Relaxed structures from a DFT study of the gas-phase ligand exchange Ir(acac)(CO)2 + Zn(C2H5)2 → Ir(C2H5)(CO)2 + Zn(C2H5)(acac); acac: acetylacetonate

They can include metastable forms and fragments. Learned potentials proposed many of the starting structures.

The products' complex (11 C, 17 H, 1 Ir, 4 O and 1 Zn atoms, singlet), relaxed in ωB97X-D3(BJ):
34
pbc="F F F"
Ir -1.307 0.466 -1.394
C -3.029 -0.64 1.377
H -3.398 -1.286 2.184
H -3.649 0.267 1.31
H -3.121 -1.168 0.414
C -1.593 -0.248 1.572
O -1.131 0.625 0.719
C -0.834 -0.774 2.599
H -1.335 -1.432 3.309
C 0.571 -0.576 2.766
C 1.265 -1.247 3.925
H 1.966 -1.996 3.525
H 1.862 -0.497 4.465
H 0.565 -1.736 4.616
O 1.304 0.098 1.997
C -1.185 0.334 -3.21
O -1.088 0.252 -4.351
C -2.383 2.049 -1.479
O -3.004 3.009 -1.522
Zn 0.829 1.071 0.31
C -0.119 -1.276 -1.122
H 0.536 -1.191 -0.227
H -0.855 -2.046 -0.809
C 0.731 -1.827 -2.271
H 0.109 -2.103 -3.138
H 1.295 -2.73 -1.977
H 1.462 -1.082 -2.625
C 1.913 2.378 -0.67
H 2.822 2.593 -0.082
H 1.344 3.323 -0.71
C 2.29 1.938 -2.091
H 1.394 1.721 -2.696
H 2.903 1.021 -2.087
H 2.869 2.711 -2.626
